Relaxed structures from a DFT study of CH3 adsorbed on Ir(211)

They can include metastable forms and reference structures, such as a clean host or a free molecule. Learned potentials proposed many of the starting structures, and made any amorphous part.

A slab (CH3Ir72), relaxed in rev-vdW-DF2 with the first 36 atoms held:
76
Lattice="10.5678 0 0 -2.1136 10.3543 0 0 0 25" pbc="T T F"
Ir 9.511 0.863 6
Ir 7.397 2.589 6
Ir 5.284 4.314 6
Ir 3.17 6.04 6
Ir 1.057 7.766 6
Ir -1.057 9.492 6
Ir 3.523 0 6.788
Ir 1.409 1.726 6.788
Ir -0.705 3.451 6.788
Ir 7.75 5.177 6.788
Ir 5.636 6.903 6.788
Ir 3.523 8.629 6.788
Ir 5.988 0.863 7.575
Ir 3.875 2.589 7.575
Ir 1.761 4.314 7.575
Ir -0.352 6.04 7.575
Ir 8.102 7.766 7.575
Ir 5.988 9.492 7.575
Ir 0 0 8.363
Ir 8.454 1.726 8.363
Ir 6.341 3.451 8.363
Ir 4.227 5.177 8.363
Ir 2.114 6.903 8.363
Ir 0 8.629 8.363
Ir 2.466 0.863 9.151
Ir 0.352 2.589 9.151
Ir 8.806 4.314 9.151
Ir 6.693 6.04 9.151
Ir 4.579 7.766 9.151
Ir 2.466 9.492 9.151
Ir 7.045 0 9.938
Ir 4.932 1.726 9.938
Ir 2.818 3.451 9.938
Ir 0.705 5.177 9.938
Ir -1.409 6.903 9.938
Ir 7.045 8.629 9.938
Ir 9.496 0.844 10.718
Ir 7.381 2.569 10.719
Ir 5.27 4.292 10.719
Ir 3.158 6.021 10.718
Ir 1.04 7.749 10.717
Ir -1.072 9.471 10.717
Ir 1.39 1.699 11.455
Ir 9.843 3.427 11.455
Ir 7.733 5.149 11.457
Ir 5.62 6.878 11.457
Ir 3.5 8.602 11.458
Ir 1.388 10.332 11.454
Ir 5.986 0.878 12.262
Ir 3.859 2.61 12.288
Ir 1.76 4.324 12.264
Ir -0.336 6.049 12.258
Ir 8.117 7.764 12.258
Ir 5.995 9.498 12.254
Ir 8.452 1.724 13.149
Ir 6.348 3.455 13.147
Ir 4.239 5.189 13.13
Ir 2.113 6.904 13.135
Ir 0.004 8.631 13.15
Ir -2.113 10.349 13.154
Ir 2.455 0.836 13.772
Ir 0.322 2.545 13.767
Ir 8.808 4.301 13.778
Ir 6.686 6.03 13.779
Ir 4.579 7.757 13.778
Ir 2.461 9.477 13.778
Ir 4.877 1.642 14.504
Ir 2.787 3.386 14.534
Ir 9.105 6.826 14.501
Ir 6.995 8.554 14.5
Ir 4.875 10.284 14.501
Ir 0.659 5.08 14.551
C 1.772 4.616 16.265
H 2.639 3.804 16.352
H 2.268 5.524 16.638
H 1.058 4.197 16.99

A slab (CH3Ir72), relaxed in rev-vdW-DF2 with the first 36 atoms held:
76
Lattice="10.5678 0 0 -2.1136 10.3543 0 0 0 25" pbc="T T F"
Ir 9.511 0.863 6
Ir 7.397 2.589 6
Ir 5.284 4.314 6
Ir 3.17 6.04 6
Ir 1.057 7.766 6
Ir -1.057 9.492 6
Ir 3.523 0 6.788
Ir 1.409 1.726 6.788
Ir -0.705 3.451 6.788
Ir 7.75 5.177 6.788
Ir 5.636 6.903 6.788
Ir 3.523 8.629 6.788
Ir 5.988 0.863 7.575
Ir 3.875 2.589 7.575
Ir 1.761 4.314 7.575
Ir -0.352 6.04 7.575
Ir 8.102 7.766 7.575
Ir 5.988 9.492 7.575
Ir 0 0 8.363
Ir 8.454 1.726 8.363
Ir 6.341 3.451 8.363
Ir 4.227 5.177 8.363
Ir 2.114 6.903 8.363
Ir 0 8.629 8.363
Ir 2.466 0.863 9.151
Ir 0.352 2.589 9.151
Ir 8.806 4.314 9.151
Ir 6.693 6.04 9.151
Ir 4.579 7.766 9.151
Ir 2.466 9.492 9.151
Ir 7.045 0 9.938
Ir 4.932 1.726 9.938
Ir 2.818 3.451 9.938
Ir 0.705 5.177 9.938
Ir -1.409 6.903 9.938
Ir 7.045 8.629 9.938
Ir 9.496 0.846 10.72
Ir 7.383 2.569 10.716
Ir 5.27 4.292 10.721
Ir 3.151 6.022 10.721
Ir 1.041 7.748 10.716
Ir -1.071 9.474 10.72
Ir 1.388 1.7 11.456
Ir 9.842 3.426 11.456
Ir 7.73 5.152 11.454
Ir 5.611 6.872 11.454
Ir 3.502 8.604 11.454
Ir 1.388 10.329 11.456
Ir 5.989 0.87 12.255
Ir 3.878 2.602 12.265
Ir 1.774 4.32 12.265
Ir -0.345 6.042 12.255
Ir 8.103 7.775 12.254
Ir 5.997 9.494 12.254
Ir 0 -0.001 13.145
Ir 8.454 1.724 13.146
Ir 6.344 3.453 13.149
Ir 4.221 5.17 13.139
Ir -0.001 8.628 13.146
Ir 2.115 6.906 13.15
Ir 2.458 0.855 13.783
Ir 0.346 2.579 13.783
Ir 8.788 4.296 13.774
Ir 6.68 6.028 13.776
Ir 4.571 7.751 13.775
Ir 2.452 9.469 13.774
Ir 4.894 1.632 14.495
Ir 2.753 3.369 14.549
Ir 0.621 5.122 14.495
Ir 9.097 6.828 14.497
Ir 6.983 8.553 14.504
Ir 4.871 10.278 14.497
C 3.312 4.032 16.438
H 4.393 3.902 16.593
H 3.051 5.092 16.569
H 2.749 3.411 17.154

A slab (CH3Ir72), relaxed in rev-vdW-DF2 with the first 36 atoms held:
76
Lattice="10.5678 0 0 -2.1136 10.3543 0 0 0 25" pbc="T T F"
Ir 9.511 0.863 6
Ir 7.397 2.589 6
Ir 5.284 4.314 6
Ir 3.17 6.04 6
Ir 1.057 7.766 6
Ir -1.057 9.492 6
Ir 3.523 0 6.788
Ir 1.409 1.726 6.788
Ir -0.705 3.451 6.788
Ir 7.75 5.177 6.788
Ir 5.636 6.903 6.788
Ir 3.523 8.629 6.788
Ir 5.988 0.863 7.575
Ir 3.875 2.589 7.575
Ir 1.761 4.314 7.575
Ir -0.352 6.04 7.575
Ir 8.102 7.766 7.575
Ir 5.988 9.492 7.575
Ir 0 0 8.363
Ir 8.454 1.726 8.363
Ir 6.341 3.451 8.363
Ir 4.227 5.177 8.363
Ir 2.114 6.903 8.363
Ir 0 8.629 8.363
Ir 2.466 0.863 9.151
Ir 0.352 2.589 9.151
Ir 8.806 4.314 9.151
Ir 6.693 6.04 9.151
Ir 4.579 7.766 9.151
Ir 2.466 9.492 9.151
Ir 7.045 0 9.938
Ir 4.932 1.726 9.938
Ir 2.818 3.451 9.938
Ir 0.705 5.177 9.938
Ir -1.409 6.903 9.938
Ir 7.045 8.629 9.938
Ir 9.497 0.844 10.716
Ir 7.384 2.566 10.721
Ir 5.265 4.296 10.721
Ir 3.154 6.022 10.716
Ir 1.043 7.748 10.72
Ir -1.071 9.474 10.72
Ir 1.388 1.7 11.456
Ir 9.844 3.426 11.454
Ir 7.724 5.146 11.454
Ir 5.615 6.878 11.454
Ir 3.502 8.603 11.456
Ir 1.388 10.329 11.457
Ir 5.992 0.877 12.265
Ir 3.888 2.595 12.265
Ir 1.768 4.317 12.255
Ir -0.351 6.049 12.254
Ir 8.111 7.768 12.254
Ir 5.989 9.499 12.255
Ir 0 -0.001 13.146
Ir 8.457 1.727 13.15
Ir 6.335 3.445 13.139
Ir 4.228 5.18 13.15
Ir 2.113 6.902 13.146
Ir 0 8.628 13.145
Ir 2.46 0.853 13.783
Ir 0.333 2.571 13.774
Ir 8.794 4.303 13.775
Ir 6.684 6.025 13.776
Ir 4.566 7.744 13.774
Ir 2.458 9.483 13.783
Ir 4.866 1.645 14.549
Ir 2.734 3.396 14.495
Ir 0.642 5.102 14.497
Ir 9.097 6.827 14.504
Ir 6.984 8.552 14.497
Ir 4.894 10.262 14.495
C 5.421 2.324 16.433
H 6.509 2.242 16.571
H 5.114 3.371 16.575
H 4.897 1.674 17.153
